Relaxed structures: Ba2ScBiO6

One point defect at a time was put into Ba2ScBiO6: O vacancy; Ba vacancy; Li interstitial. The perfect cell has 30 atoms. Its lattice was held, and the atoms relaxed.

A neutral O vacancy in Ba2ScBiO6 (R-3), 30-atom cell, relaxed in PBEsol:
29
Lattice="2.9522 -5.1134 0 -5.9045 0 0 0 0 -14.426" pbc="T T T"
Ba 0.033 -3.387 -13.283
O -1.52 -0.829 -13.282
O -2.94 -3.445 -13.116
O -4.495 -0.918 -13.141
Sc -2.93 -1.688 -12.069
O 0.01 -5.091 -10.863
Ba -0.03 -0.014 -10.913
O -1.427 -2.476 -10.845
O -4.355 -2.541 -10.649
Bi -0.045 -3.428 -9.606
O -1.67 -4.336 -8.604
Ba -3.012 -1.736 -8.53
O 1.216 -4.453 -8.269
O -0.253 -1.83 -8.257
Sc -2.921 -5.086 -7.31
O -3.235 -3.645 -5.981
O -4.767 -0.937 -5.973
Ba 0.094 -3.346 -5.905
Bi -2.87 -1.653 -4.921
Ba -2.792 -5.013 -3.574
O 0.121 -5.018 -3.583
O -1.37 -2.58 -3.602
O -4.286 -2.44 -3.583
Sc 0.11 -3.342 -2.446
Ba -2.853 -1.643 -1.325
O 1.592 -4.134 -1.191
O 0.047 -1.64 -1.223
O -1.339 -4.225 -1.112
Bi -2.903 -5.081 -0.006

A neutral Ba vacancy in Ba2ScBiO6 (R-3), 30-atom cell, spin-polarized, relaxed in PBEsol:
29
Lattice="2.9522 -5.1134 0 -5.9045 0 0 0 0 -14.426" pbc="T T T"
Bi 0 0 -14.369
O -2.953 -3.324 -13.318
O -4.355 -0.894 -13.318
O -1.549 -0.895 -13.318
Ba 0 -3.409 -13.135
Sc -2.952 -1.704 -11.994
O -4.42 -2.552 -10.82
O -1.484 -2.552 -10.82
O -2.952 -0.009 -10.82
Bi 0 -3.409 -9.628
Ba -2.952 -1.704 -8.5
O -1.422 -4.229 -8.32
O 1.421 -4.23 -8.32
O 0 -1.768 -8.32
Sc 0 0 -7.296
O -2.952 -3.428 -6.004
Ba 0 -3.409 -6.015
O -4.444 -0.843 -6.004
O -1.46 -0.843 -6.004
Bi -2.952 -1.704 -4.821
O 0 -5.108 -3.601
O -1.471 -2.559 -3.601
O 1.471 -2.56 -3.601
Ba 0 0 -3.609
Sc 0 -3.409 -2.381
O -1.485 -4.266 -1.217
O 1.484 -4.266 -1.217
Ba -2.952 -1.704 -1.198
O 0 -1.695 -1.217

A neutral Li interstitial in Ba2ScBiO6 (R-3), 30-atom cell, spin-polarized, relaxed in PBEsol:
{"group": "P-1", "cell": {"a": 5.904, "b": 5.904, "c": 14.426, "alpha": 90.0, "beta": 90.0, "gamma": 120.0}, "sites": [["Ba", "2i", 0.0094, 0.521, 0.7522], ["Ba", "2i", 0.3039, 0.102, 0.3998], ["Ba", "2i", 0.3356, 0.1718, 0.9171], ["Bi", "1g", 0, 0.5, 0.5], ["Bi", "2i", 0.3304, 0.1598, 0.1632], ["Li", "1h", 0.5, 0.5, 0.5], ["O", "2i", 0.0055, 0.0097, 0.7515], ["O", "2i", 0.1405, 0.8455, 0.0726], ["O", "2i", 0.1769, 0.3004, 0.5708], ["O", "2i", 0.1841, 0.3676, 0.0905], ["O", "2i", 0.2105, 0.8317, 0.597], ["O", "2i", 0.3332, 0.6766, 0.9189], ["O", "2i", 0.3381, 0.6424, 0.4115], ["O", "2i", 0.4674, 0.9471, 0.2394], ["O", "2i", 0.4814, 0.5295, 0.7438], ["Sc", "1c", 0, 0.5, 0], ["Sc", "2i", 0.339, 0.1759, 0.6693]]}
